Relaxed structures from a DFT study of Sc substituting for Al at the Σ5 (310)[001] symmetric tilt grain boundary in L12 Al3Sc

They can include metastable forms and reference structures, such as a clean host or a free molecule. Learned potentials proposed many of the starting structures, and made any amorphous part.

A periodic cell (Al131Sc45), relaxed in r2SCAN with the first 24 atoms held:
176
Lattice="8.1732 0 0 4.0866 12.923 0 0 0 29.1493" pbc="T T T"
Al 3.065 8.679 0.652
Al 7.152 8.679 0.652
Al 3.065 2.18 0.864
Al 7.152 2.18 0.864
Al 1.022 0.281 1.239
Al 5.108 0.281 1.239
Al 5.108 6.674 1.205
Al 9.195 6.674 1.205
Al 3.065 4.714 1.862
Al 7.152 4.714 1.862
Sc 7.152 11.267 1.947
Sc 11.238 11.267 1.947
Al 3.065 8.885 27.265
Al 7.152 8.885 27.265
Al 3.065 2.257 27.366
Al 7.152 2.257 27.366
Sc 5.108 10.694 28.375
Sc 9.195 10.694 28.375
Al 7.152 12.734 28.604
Al 11.238 12.734 28.604
Sc 5.108 3.984 28.725
Sc 9.195 3.984 28.725
Al 3.065 6.12 28.768
Al 7.152 6.12 28.768
Al 5.108 9.312 2.428
Al 9.195 9.311 2.428
Al 1.022 2.919 2.5
Al 5.109 2.918 2.501
Sc 3.065 7.356 3.212
Sc 7.151 7.356 3.212
Al 3.067 0.92 3.253
Al 7.151 0.92 3.253
Al 5.108 5.427 3.846
Al 9.195 5.428 3.846
Al 5.107 11.908 3.847
Al 9.194 11.909 3.847
Sc 3.065 3.516 4.531
Sc 7.152 3.516 4.531
Al 7.15 9.948 4.482
Al 11.238 9.948 4.483
Al 1.021 1.563 5.147
Al 5.108 8.013 5.137
Al 9.194 8.013 5.137
Al 5.108 1.564 5.15
Al 3.064 6.078 5.805
Al 7.15 6.078 5.805
Sc 7.15 12.543 5.783
Sc 11.237 12.543 5.783
Al 5.107 10.598 6.425
Al 9.194 10.594 6.425
Al 5.107 4.145 6.463
Al 9.194 4.147 6.462
Al 3.061 2.2 7.102
Al 7.152 2.201 7.102
Sc 3.066 8.654 7.091
Sc 7.147 8.654 7.091
Al 1.02 0.269 7.726
Al 5.106 0.27 7.726
Al 5.106 6.716 7.731
Al 9.193 6.718 7.728
Sc 3.063 4.778 8.41
Sc 7.149 4.778 8.41
Al 7.151 11.244 8.358
Al 11.234 11.244 8.358
Al 5.106 9.29 9.022
Al 9.192 9.288 9.015
Al 1.019 2.842 9.062
Al 5.105 2.84 9.055
Sc 3.066 0.893 9.666
Sc 7.144 0.893 9.666
Al 3.06 7.351 9.721
Al 7.152 7.35 9.721
Al 9.192 5.463 10.345
Al 5.105 11.901 10.289
Al 9.192 11.889 10.313
Al 5.105 5.464 10.353
Sc 7.142 9.946 10.878
Sc 11.242 9.947 10.878
Al 3.065 3.436 11.01
Al 7.147 3.436 11.01
Al 1.019 1.513 11.645
Al 5.106 1.512 11.662
Al 9.192 8.048 11.716
Al 5.105 8.05 11.747
Al 7.148 12.46 12.334
Al 11.235 12.46 12.334
Sc 3.051 6.026 12.352
Sc 7.161 6.027 12.353
Al 9.192 4.043 12.679
Al 5.107 4.054 12.688
Al 9.191 10.607 12.751
Al 5.105 10.671 12.772
Sc 3.055 2.252 13.787
Sc 7.156 2.251 13.789
Al 1.019 0.202 14.043
Al 5.104 0.213 14.035
Sc 3.116 8.883 14.103
Sc 7.097 8.889 14.108
Al 5.108 6.749 14.184
Al 9.194 6.824 14.194
Al 5.109 4.21 15.235
Al 9.196 4.232 15.22
Al 5.096 10.748 15.435
Sc 9.203 10.77 15.485
Al 3.065 6.222 15.775
Al 7.151 6.223 15.777
Al 7.125 12.678 15.86
Al 11.265 12.687 15.865
Al 5.11 8.187 16.44
Sc 5.106 1.645 16.535
Sc 1.023 1.668 16.535
Al 9.195 8.184 16.47
Al 3.061 3.611 17.009
Al 7.155 3.61 17.01
Al 7.113 10.008 17.127
Al 11.275 10.006 17.137
Sc 5.109 5.541 17.799
Sc 9.195 5.575 17.786
Al 5.11 12.019 17.857
Al 9.196 12.033 17.891
Al 3.072 7.49 18.431
Al 7.145 7.49 18.429
Al 3.057 1.034 18.454
Al 7.161 1.037 18.455
Al 1.022 2.986 19.071
Al 5.11 2.979 19.078
Sc 5.109 9.409 19.122
Sc 9.194 9.42 19.094
Al 3.063 4.917 19.726
Al 7.154 4.917 19.726
Al 7.144 11.368 19.757
Al 11.246 11.369 19.757
Sc 1.023 0.399 20.405
Sc 5.109 0.392 20.389
Al 5.109 6.846 20.391
Al 9.195 6.849 20.392
Al 3.066 2.337 21.025
Al 7.151 2.337 21.024
Al 3.065 8.777 21.049
Al 7.152 8.777 21.049
Sc 5.108 4.279 21.687
Sc 9.196 4.272 21.687
Al 5.109 10.722 21.697
Al 9.195 10.721 21.694
Al 3.064 6.209 22.323
Al 7.153 6.209 22.324
Al 7.152 12.659 22.323
Al 11.239 12.659 22.323
Al 1.022 1.688 22.958
Al 5.109 1.686 22.956
Sc 5.109 8.14 23.003
Sc 9.196 8.142 23.002
Al 3.066 3.639 23.626
Al 7.152 3.639 23.626
Al 7.153 10.079 23.651
Al 11.239 10.079 23.651
Al 5.109 5.569 24.321
Al 9.195 5.569 24.322
Sc 5.109 12.034 24.256
Sc 9.196 12.034 24.259
Al 3.067 1.028 24.886
Al 7.152 1.028 24.886
Al 3.067 7.46 24.943
Al 7.153 7.46 24.943
Sc 1.022 2.97 25.492
Sc 5.108 2.971 25.492
Al 5.109 9.486 25.594
Al 9.195 9.486 25.594
Al 7.151 11.402 26.23
Al 11.238 11.402 26.23
Al 3.065 4.863 26.344
Al 7.153 4.863 26.343
Al 1.022 0.448 26.902
Al 5.108 0.448 26.9
Sc 5.108 6.9 26.944
Sc 9.195 6.901 26.945

A periodic cell (Al131Sc45), relaxed in r2SCAN with the first 24 atoms held:
176
Lattice="8.1732 0 0 4.0866 12.923 0 0 0 29.1493" pbc="T T T"
Al 3.065 8.679 0.652
Al 7.152 8.679 0.652
Al 3.065 2.18 0.864
Al 7.152 2.18 0.864
Al 1.022 0.281 1.239
Al 5.108 0.281 1.239
Al 5.108 6.674 1.205
Al 9.195 6.674 1.205
Al 3.065 4.714 1.862
Al 7.152 4.714 1.862
Sc 7.152 11.267 1.947
Sc 11.238 11.267 1.947
Al 3.065 8.885 27.265
Al 7.152 8.885 27.265
Al 3.065 2.257 27.366
Al 7.152 2.257 27.366
Sc 5.108 10.694 28.375
Sc 9.195 10.694 28.375
Al 7.152 12.734 28.604
Al 11.238 12.734 28.604
Sc 5.108 3.984 28.725
Sc 9.195 3.984 28.725
Al 3.065 6.12 28.768
Al 7.152 6.12 28.768
Al 5.108 9.319 2.432
Al 9.194 9.319 2.432
Al 1.022 2.926 2.503
Al 5.109 2.927 2.503
Sc 3.065 7.371 3.216
Sc 7.152 7.371 3.216
Al 3.066 0.93 3.255
Al 7.152 0.931 3.255
Al 5.108 5.444 3.848
Al 9.194 5.444 3.848
Al 5.108 11.922 3.85
Al 9.194 11.923 3.85
Sc 3.065 3.536 4.534
Sc 7.152 3.536 4.534
Al 7.15 9.967 4.491
Al 11.237 9.967 4.491
Al 1.02 1.583 5.15
Al 5.108 1.584 5.149
Al 5.108 8.038 5.147
Al 9.194 8.039 5.146
Al 3.064 6.108 5.809
Al 7.15 6.109 5.809
Sc 7.15 12.567 5.788
Sc 11.237 12.565 5.79
Al 5.107 10.625 6.442
Al 9.194 10.625 6.442
Al 5.107 4.179 6.463
Al 9.193 4.179 6.462
Al 3.063 2.233 7.098
Al 7.15 2.231 7.107
Sc 3.063 8.688 7.108
Sc 7.15 8.689 7.11
Al 1.015 0.298 7.73
Al 5.11 0.298 7.731
Al 5.107 6.758 7.739
Al 9.192 6.758 7.74
Sc 3.062 4.824 8.41
Sc 7.148 4.826 8.407
Al 7.148 11.275 8.375
Al 11.236 11.28 8.38
Al 1.015 2.884 9.047
Al 5.109 2.884 9.046
Al 5.103 9.332 9.054
Al 9.195 9.333 9.053
Sc 3.062 0.932 9.646
Sc 7.149 0.93 9.689
Al 3.062 7.407 9.737
Al 7.149 7.404 9.733
Al 5.106 5.517 10.343
Al 9.189 5.517 10.343
Al 5.106 11.938 10.314
Al 9.191 11.938 10.315
Sc 7.149 9.995 10.932
Sc 11.235 10.005 10.93
Al 3.061 3.494 10.985
Al 7.148 3.496 10.992
Al 1.041 1.589 11.616
Al 5.085 1.59 11.616
Al 5.1 8.107 11.772
Al 9.197 8.107 11.771
Sc 3.062 6.069 12.342
Sc 7.149 6.068 12.345
Al 7.149 12.541 12.282
Al 11.235 12.559 12.357
Al 5.1 4.1 12.674
Al 9.197 4.101 12.675
Al 5.094 10.723 12.848
Al 9.204 10.722 12.849
Sc 3.062 2.334 13.741
Sc 7.149 2.305 13.751
Al 1.114 0.29 13.977
Al 5.01 0.292 13.975
Sc 7.149 8.893 14.136
Al 5.103 6.793 14.184
Al 9.197 6.793 14.183
Sc 3.063 8.934 14.18
Al 5.103 4.247 15.222
Al 9.202 4.247 15.223
Al 5.194 10.616 15.467
Al 9.105 10.613 15.469
Sc 11.235 12.427 15.515
Al 3.064 6.234 15.785
Al 7.151 6.243 15.784
Al 7.153 12.602 15.858
Sc 1.053 1.668 16.5
Sc 5.076 1.67 16.5
Al 5.123 8.132 16.471
Al 9.181 8.131 16.471
Al 3.065 3.606 17.018
Al 7.151 3.578 16.984
Al 11.237 9.949 17.059
Al 7.15 9.964 17.139
Sc 5.112 5.526 17.804
Sc 9.191 5.525 17.805
Al 5.058 11.968 17.785
Al 9.244 11.968 17.785
Al 3.065 0.97 18.417
Al 7.152 0.957 18.352
Al 7.153 7.442 18.444
Al 3.065 7.463 18.43
Al 1.009 2.931 19.061
Al 5.122 2.933 19.061
Sc 5.115 9.36 19.135
Sc 9.187 9.361 19.135
Al 3.065 4.871 19.725
Al 7.152 4.87 19.729
Al 7.151 11.33 19.71
Al 11.237 11.32 19.717
Sc 1.022 0.339 20.356
Sc 5.109 0.339 20.357
Al 5.104 6.805 20.401
Al 9.2 6.805 20.401
Al 3.065 2.29 21.003
Al 7.152 2.286 20.999
Al 3.065 8.744 21.055
Al 7.152 8.736 21.058
Sc 5.11 4.232 21.68
Sc 9.195 4.232 21.681
Al 5.109 10.69 21.688
Al 9.195 10.69 21.688
Al 3.065 6.173 22.324
Al 7.152 6.173 22.324
Al 7.152 12.631 22.305
Al 11.239 12.625 22.303
Al 1.023 1.652 22.941
Al 5.107 1.653 22.942
Sc 5.109 8.113 23.004
Sc 9.196 8.113 23.004
Al 3.066 3.604 23.616
Al 7.152 3.604 23.616
Al 7.153 10.057 23.645
Al 11.239 10.058 23.643
Sc 5.109 12.013 24.249
Sc 9.195 12.014 24.25
Al 5.11 5.543 24.319
Al 9.194 5.543 24.32
Al 3.066 1.009 24.877
Al 7.152 1.008 24.876
Al 3.067 7.441 24.943
Al 7.153 7.442 24.943
Sc 1.022 2.95 25.484
Sc 5.109 2.95 25.484
Al 5.108 9.473 25.592
Al 9.195 9.473 25.591
Al 7.151 11.395 26.226
Al 11.238 11.395 26.226
Al 3.066 4.85 26.341
Al 7.152 4.851 26.341
Al 1.022 0.438 26.895
Al 5.108 0.439 26.895
Sc 5.108 6.893 26.943
Sc 9.195 6.892 26.943

A periodic cell (Al131Sc45), relaxed in r2SCAN with the first 24 atoms held:
176
Lattice="8.1732 0 0 4.0866 12.923 0 0 0 29.1493" pbc="T T T"
Al 3.065 8.679 0.652
Al 7.152 8.679 0.652
Al 3.065 2.18 0.864
Al 7.152 2.18 0.864
Al 1.022 0.281 1.239
Al 5.108 0.281 1.239
Al 5.108 6.674 1.205
Al 9.195 6.674 1.205
Al 3.065 4.714 1.862
Al 7.152 4.714 1.862
Sc 7.152 11.267 1.947
Sc 11.238 11.267 1.947
Al 3.065 8.885 27.265
Al 7.152 8.885 27.265
Al 3.065 2.257 27.366
Al 7.152 2.257 27.366
Sc 5.108 10.694 28.375
Sc 9.195 10.694 28.375
Al 7.152 12.734 28.604
Al 11.238 12.734 28.604
Sc 5.108 3.984 28.725
Sc 9.195 3.984 28.725
Al 3.065 6.12 28.768
Al 7.152 6.12 28.768
Al 5.108 9.313 2.428
Al 9.194 9.313 2.428
Al 1.022 2.92 2.499
Al 5.108 2.921 2.499
Al 3.066 0.923 3.25
Al 7.153 0.922 3.25
Sc 3.065 7.36 3.212
Sc 7.152 7.359 3.212
Al 5.108 5.432 3.845
Al 9.195 5.432 3.844
Al 5.107 11.911 3.845
Al 9.195 11.912 3.845
Sc 3.065 3.521 4.529
Sc 7.152 3.521 4.528
Al 7.15 9.951 4.482
Al 11.237 9.952 4.483
Al 1.021 1.569 5.143
Al 5.109 1.569 5.143
Al 5.108 8.018 5.137
Al 9.195 8.019 5.137
Al 3.064 6.085 5.804
Al 7.151 6.085 5.804
Sc 11.237 12.549 5.777
Sc 7.15 12.55 5.777
Al 5.107 10.603 6.425
Al 9.195 10.603 6.424
Al 5.108 4.155 6.458
Al 9.194 4.155 6.458
Al 3.064 2.212 7.093
Al 7.151 2.209 7.098
Sc 3.063 8.66 7.094
Sc 7.15 8.661 7.093
Al 1.016 0.276 7.717
Al 5.11 0.276 7.717
Al 5.107 6.726 7.73
Al 9.193 6.726 7.731
Al 7.149 11.253 8.346
Sc 3.063 4.789 8.406
Sc 7.149 4.79 8.406
Al 11.236 11.25 8.356
Al 1.017 2.854 9.048
Al 5.109 2.854 9.048
Al 5.103 9.296 9.024
Al 9.196 9.297 9.024
Sc 3.063 0.909 9.641
Sc 7.149 0.897 9.666
Al 3.063 7.364 9.729
Al 7.149 7.36 9.721
Al 5.104 5.472 10.348
Al 9.193 5.472 10.347
Al 5.108 11.908 10.281
Al 9.19 11.908 10.282
Sc 7.149 9.958 10.867
Sc 11.236 9.963 10.898
Al 7.15 3.446 11.002
Al 3.063 3.453 10.998
Al 1.024 1.53 11.628
Al 5.103 1.53 11.628
Al 5.113 8.068 11.748
Al 9.186 8.068 11.749
Al 7.149 12.509 12.246
Sc 7.15 6.029 12.343
Al 11.236 12.466 12.328
Sc 3.064 6.038 12.351
Al 5.107 4.051 12.679
Al 9.193 4.051 12.679
Al 5.144 10.672 12.755
Al 9.155 10.673 12.755
Sc 7.15 2.216 13.776
Sc 3.063 2.273 13.777
Al 1.074 0.21 13.991
Al 5.052 0.212 13.991
Sc 7.152 8.928 14.101
Sc 3.065 8.979 14.133
Al 5.115 6.801 14.185
Al 9.189 6.801 14.185
Al 5.122 4.241 15.216
Al 9.184 4.241 15.217
Al 5.127 10.769 15.388
Al 9.174 10.771 15.387
Al 11.237 12.608 15.647
Al 3.066 6.309 15.8
Al 7.153 6.277 15.791
Al 7.152 12.648 15.843
Al 5.114 8.219 16.437
Al 9.193 8.218 16.439
Sc 1.009 1.655 16.504
Sc 5.121 1.655 16.504
Al 3.066 3.604 16.978
Al 7.152 3.604 17.01
Al 7.152 10.007 17.094
Sc 11.238 10.109 17.14
Sc 5.112 5.545 17.789
Sc 9.193 5.545 17.79
Al 5.167 11.985 17.841
Al 9.137 11.985 17.842
Al 3.065 1.022 18.422
Al 7.152 0.97 18.414
Al 3.066 7.493 18.447
Al 7.153 7.468 18.407
Al 1.018 2.968 19.061
Al 5.115 2.969 19.06
Sc 5.16 9.383 19.174
Sc 9.144 9.383 19.175
Al 3.065 4.901 19.724
Al 7.152 4.899 19.724
Al 11.238 11.345 19.782
Al 7.151 11.381 19.762
Sc 1.027 0.395 20.382
Sc 5.105 0.394 20.382
Al 5.105 6.819 20.399
Al 9.2 6.82 20.4
Al 3.065 2.325 21.017
Al 7.152 2.326 21.012
Al 3.066 8.761 21.064
Al 7.153 8.757 21.086
Sc 5.108 4.26 21.689
Sc 9.197 4.26 21.689
Al 5.101 10.726 21.709
Al 9.203 10.726 21.71
Al 3.066 6.192 22.33
Al 7.153 6.194 22.333
Al 7.152 12.661 22.322
Al 11.239 12.658 22.321
Al 1.024 1.681 22.954
Al 5.106 1.681 22.955
Sc 5.107 8.132 23.007
Sc 9.198 8.132 23.007
Al 3.066 3.631 23.63
Al 7.152 3.624 23.624
Al 7.153 10.073 23.66
Al 11.239 10.075 23.655
Al 5.109 5.56 24.325
Al 9.194 5.56 24.325
Sc 5.108 12.032 24.261
Sc 9.197 12.032 24.262
Al 3.066 1.026 24.886
Al 7.152 1.025 24.886
Al 3.067 7.452 24.945
Al 7.153 7.452 24.949
Sc 1.021 2.964 25.494
Sc 5.109 2.965 25.494
Al 5.109 9.483 25.595
Al 9.194 9.483 25.595
Al 7.151 11.402 26.233
Al 11.238 11.4 26.232
Al 3.065 4.858 26.346
Al 7.152 4.861 26.343
Al 1.02 0.446 26.902
Al 5.109 0.447 26.902
Sc 5.107 6.898 26.947
Sc 9.196 6.899 26.947

A periodic cell (Al131Sc45), relaxed in r2SCAN with the first 24 atoms held:
176
Lattice="8.1732 0 0 4.0866 12.923 0 0 0 29.1493" pbc="T T T"
Al 3.065 8.679 0.652
Al 7.152 8.679 0.652
Al 3.065 2.18 0.864
Al 7.152 2.18 0.864
Al 1.022 0.281 1.239
Al 5.108 0.281 1.239
Al 5.108 6.674 1.205
Al 9.195 6.674 1.205
Al 3.065 4.714 1.862
Al 7.152 4.714 1.862
Sc 7.152 11.267 1.947
Sc 11.238 11.267 1.947
Al 3.065 8.885 27.265
Al 7.152 8.885 27.265
Al 3.065 2.257 27.366
Al 7.152 2.257 27.366
Sc 5.108 10.694 28.375
Sc 9.195 10.694 28.375
Al 7.152 12.734 28.604
Al 11.238 12.734 28.604
Sc 5.108 3.984 28.725
Sc 9.195 3.984 28.725
Al 3.065 6.12 28.768
Al 7.152 6.12 28.768
Al 5.108 9.317 2.427
Al 9.194 9.317 2.428
Al 1.022 2.925 2.501
Al 5.109 2.925 2.501
Sc 3.065 7.368 3.211
Sc 7.152 7.367 3.211
Al 3.066 0.93 3.251
Al 7.152 0.929 3.251
Al 5.108 5.44 3.845
Al 9.195 5.44 3.845
Al 5.107 11.922 3.845
Al 9.194 11.923 3.845
Sc 3.065 3.531 4.533
Sc 7.152 3.531 4.533
Al 7.15 9.965 4.481
Al 11.237 9.964 4.482
Al 1.021 1.582 5.146
Al 5.109 1.582 5.146
Al 5.107 8.032 5.135
Al 9.195 8.032 5.135
Al 3.064 6.101 5.803
Al 7.15 6.1 5.804
Sc 7.15 12.567 5.78
Sc 11.237 12.565 5.78
Al 5.108 10.624 6.424
Al 9.194 10.624 6.424
Al 5.108 4.17 6.463
Al 9.194 4.17 6.463
Al 3.064 2.227 7.105
Al 7.151 2.225 7.104
Sc 3.063 8.685 7.086
Sc 7.15 8.685 7.088
Al 1.02 0.298 7.727
Al 5.107 0.299 7.727
Al 5.106 6.748 7.721
Al 9.194 6.748 7.721
Sc 3.063 4.812 8.412
Sc 7.149 4.81 8.412
Al 7.15 11.284 8.351
Al 11.236 11.278 8.358
Al 5.105 9.333 9.015
Al 9.195 9.332 9.015
Al 1.02 2.874 9.062
Al 5.105 2.874 9.062
Sc 3.062 0.928 9.672
Sc 7.149 0.927 9.674
Al 3.064 7.399 9.695
Al 7.15 7.404 9.701
Al 5.105 5.492 10.334
Al 9.192 5.492 10.333
Al 5.104 11.938 10.293
Al 9.195 11.938 10.292
Sc 7.15 10.008 10.871
Sc 11.236 9.985 10.892
Al 3.063 3.48 11.022
Al 7.149 3.47 11.014
Al 1.025 1.565 11.657
Al 5.102 1.565 11.657
Al 5.131 8.111 11.707
Al 9.169 8.111 11.707
Sc 3.063 6.107 12.292
Sc 7.15 6.079 12.274
Al 7.15 12.512 12.312
Al 11.236 12.502 12.313
Al 5.104 4.113 12.719
Al 9.195 4.113 12.719
Al 5.11 10.689 12.774
Al 9.188 10.689 12.774
Sc 3.063 2.271 13.818
Sc 7.149 2.26 13.803
Al 1.022 0.198 14.023
Al 5.104 0.197 14.022
Al 5.151 6.793 14.092
Al 9.153 6.793 14.092
Sc 3.064 8.923 14.107
Sc 7.151 8.957 14.105
Al 5.196 4.192 15.273
Al 9.11 4.191 15.273
Al 5.104 10.726 15.436
Al 9.196 10.726 15.435
Sc 3.065 6.155 15.742
Al 7.152 6.234 15.77
Al 7.152 12.595 15.795
Al 11.239 12.611 15.805
Al 5.136 8.152 16.42
Al 9.17 8.152 16.42
Sc 1.017 1.585 16.544
Sc 5.114 1.585 16.545
Al 7.152 3.524 17.038
Al 3.065 3.557 17.062
Al 11.237 9.921 17.066
Al 7.151 9.95 17.076
Sc 5.165 5.51 17.848
Sc 9.138 5.511 17.848
Al 5.107 11.959 17.845
Al 9.197 11.959 17.845
Al 3.065 0.972 18.444
Al 7.152 0.97 18.445
Al 3.065 7.434 18.429
Al 7.151 7.485 18.436
Al 1.028 2.923 19.089
Al 5.105 2.923 19.089
Sc 5.105 9.383 19.123
Sc 9.198 9.383 19.123
Al 3.065 4.873 19.742
Al 7.151 11.321 19.746
Al 11.239 11.324 19.745
Al 7.152 4.874 19.77
Sc 1.023 0.343 20.377
Sc 5.11 0.343 20.377
Al 5.102 6.821 20.407
Al 9.202 6.822 20.407
Al 3.065 2.293 21.027
Al 7.152 2.295 21.029
Al 3.065 8.748 21.055
Al 7.152 8.753 21.055
Sc 5.106 4.245 21.699
Sc 9.198 4.245 21.699
Al 5.113 10.694 21.696
Al 9.191 10.694 21.696
Al 3.065 6.181 22.338
Al 7.152 6.182 22.338
Al 7.153 12.631 22.32
Al 11.239 12.629 22.319
Al 1.02 1.658 22.954
Al 5.111 1.658 22.954
Sc 5.108 8.119 23.007
Sc 9.197 8.119 23.006
Al 3.066 3.613 23.629
Al 7.152 3.613 23.632
Al 7.153 10.06 23.651
Al 11.24 10.06 23.651
Al 5.109 5.55 24.328
Al 9.194 5.55 24.328
Sc 5.109 12.016 24.258
Sc 9.196 12.016 24.258
Al 3.066 1.01 24.886
Al 7.153 1.012 24.886
Al 3.067 7.443 24.948
Al 7.154 7.446 24.948
Sc 1.023 2.954 25.491
Sc 5.107 2.954 25.491
Al 5.107 9.474 25.594
Al 9.196 9.475 25.594
Al 7.151 11.396 26.23
Al 11.238 11.396 26.231
Al 3.065 4.853 26.348
Al 7.152 4.854 26.344
Al 1.022 0.441 26.9
Al 5.108 0.441 26.9
Sc 5.108 6.894 26.947
Sc 9.195 6.895 26.947

A periodic cell (Al131Sc45), relaxed in r2SCAN with the first 24 atoms held:
176
Lattice="8.1732 0 0 4.0866 12.923 0 0 0 29.1493" pbc="T T T"
Al 3.065 8.679 0.652
Al 7.152 8.679 0.652
Al 3.065 2.18 0.864
Al 7.152 2.18 0.864
Al 1.022 0.281 1.239
Al 5.108 0.281 1.239
Al 5.108 6.674 1.205
Al 9.195 6.674 1.205
Al 3.065 4.714 1.862
Al 7.152 4.714 1.862
Sc 7.152 11.267 1.947
Sc 11.238 11.267 1.947
Al 3.065 8.885 27.265
Al 7.152 8.885 27.265
Al 3.065 2.257 27.366
Al 7.152 2.257 27.366
Sc 5.108 10.694 28.375
Sc 9.195 10.694 28.375
Al 7.152 12.734 28.604
Al 11.238 12.734 28.604
Sc 5.108 3.984 28.725
Sc 9.195 3.984 28.725
Al 3.065 6.12 28.768
Al 7.152 6.12 28.768
Al 5.108 9.31 2.431
Al 9.195 9.31 2.431
Al 1.022 2.916 2.503
Al 5.109 2.917 2.503
Sc 3.065 7.353 3.217
Sc 7.152 7.353 3.217
Al 3.066 0.917 3.256
Al 7.153 0.917 3.256
Al 5.108 5.424 3.853
Al 9.195 5.424 3.852
Al 5.108 11.902 3.852
Al 9.194 11.902 3.853
Sc 3.066 3.511 4.536
Sc 7.152 3.512 4.535
Al 7.151 9.943 4.488
Al 11.238 9.943 4.488
Al 5.108 8.007 5.148
Al 9.195 8.007 5.148
Al 1.021 1.557 5.154
Al 5.11 1.557 5.154
Al 3.064 6.071 5.814
Al 7.151 6.072 5.813
Sc 7.151 12.534 5.793
Sc 11.237 12.533 5.79
Al 5.108 10.585 6.431
Al 9.195 10.585 6.431
Al 5.109 4.141 6.468
Al 9.194 4.14 6.468
Al 3.065 2.192 7.107
Al 7.151 2.194 7.104
Sc 3.064 8.644 7.108
Sc 7.151 8.646 7.105
Al 1.021 0.251 7.737
Al 5.107 0.252 7.737
Al 5.106 6.704 7.743
Al 9.195 6.704 7.743
Sc 3.063 4.762 8.422
Sc 7.15 4.77 8.42
Al 7.15 11.233 8.371
Al 11.237 11.227 8.378
Al 5.111 9.279 9.039
Al 9.189 9.279 9.038
Al 1.02 2.83 9.071
Al 5.107 2.83 9.071
Sc 3.063 0.88 9.66
Sc 7.15 0.888 9.652
Al 3.063 7.324 9.73
Al 7.15 7.329 9.741
Al 5.086 11.887 10.337
Al 9.212 11.887 10.336
Al 5.107 5.45 10.359
Al 9.191 5.449 10.359
Sc 7.15 9.925 10.891
Sc 11.237 9.884 10.92
Al 3.063 3.417 11.018
Al 7.149 3.412 11.024
Al 1.002 1.5 11.674
Al 5.125 1.5 11.674
Al 5.136 8.017 11.747
Al 9.165 8.018 11.747
Al 7.15 12.506 12.28
Sc 3.063 6.02 12.369
Sc 7.15 5.984 12.389
Sc 11.237 12.384 12.532
Al 5.096 4.036 12.685
Al 9.204 4.035 12.685
Al 5.181 10.597 12.782
Al 9.12 10.597 12.782
Sc 3.063 2.314 13.85
Sc 7.149 2.33 13.886
Al 1.123 0.263 14.069
Al 5.005 0.263 14.068
Sc 3.064 8.982 14.129
Al 5.105 6.828 14.197
Al 9.198 6.828 14.198
Sc 7.15 8.924 14.159
Al 5.109 4.284 15.225
Al 9.196 4.284 15.225
Al 5.097 10.777 15.391
Al 9.202 10.777 15.392
Al 11.238 12.687 15.734
Al 3.066 6.28 15.782
Al 7.152 6.266 15.78
Al 7.152 12.666 15.857
Al 5.112 8.245 16.437
Al 9.194 8.244 16.437
Sc 1.033 1.71 16.553
Sc 5.098 1.71 16.552
Al 7.152 3.646 17.016
Al 3.066 3.652 17.02
Al 7.15 10.027 17.075
Al 11.237 10.037 17.061
Sc 5.108 5.594 17.797
Sc 9.195 5.593 17.798
Al 5.094 12.017 17.81
Al 9.209 12.017 17.811
Al 3.066 1.043 18.436
Al 7.152 1.048 18.427
Al 3.065 7.522 18.424
Al 7.152 7.516 18.435
Al 1.024 3.004 19.076
Al 5.108 3.004 19.076
Sc 5.109 9.425 19.113
Sc 9.192 9.425 19.113
Al 3.065 4.934 19.729
Al 7.151 4.933 19.73
Al 7.151 11.375 19.725
Al 11.237 11.373 19.722
Sc 1.02 0.395 20.354
Sc 5.111 0.395 20.354
Al 5.11 6.861 20.394
Al 9.194 6.861 20.395
Al 3.065 2.34 21.018
Al 7.151 2.342 21.014
Al 3.065 8.791 21.044
Al 7.151 8.789 21.049
Sc 5.109 4.285 21.689
Sc 9.195 4.284 21.689
Al 5.111 10.734 21.682
Al 9.192 10.734 21.682
Al 3.065 6.217 22.323
Al 7.152 6.218 22.323
Al 7.152 12.667 22.305
Al 11.239 12.665 22.304
Al 1.022 1.69 22.943
Al 5.109 1.69 22.943
Sc 5.108 8.151 22.999
Sc 9.197 8.151 22.999
Al 3.065 3.638 23.621
Al 7.152 3.639 23.62
Al 7.152 10.088 23.642
Al 11.239 10.088 23.643
Sc 5.108 12.039 24.249
Sc 9.196 12.039 24.249
Al 5.108 5.573 24.321
Al 9.195 5.573 24.321
Al 3.065 1.031 24.876
Al 7.152 1.031 24.877
Al 3.067 7.465 24.94
Al 7.153 7.465 24.94
Sc 1.022 2.97 25.487
Sc 5.109 2.97 25.487
Al 5.108 9.491 25.591
Al 9.195 9.491 25.591
Al 7.151 11.406 26.226
Al 11.238 11.406 26.227
Al 3.066 4.864 26.341
Al 7.152 4.865 26.341
Al 1.022 0.449 26.897
Al 5.108 0.448 26.896
Sc 5.108 6.903 26.944
Sc 9.195 6.902 26.944
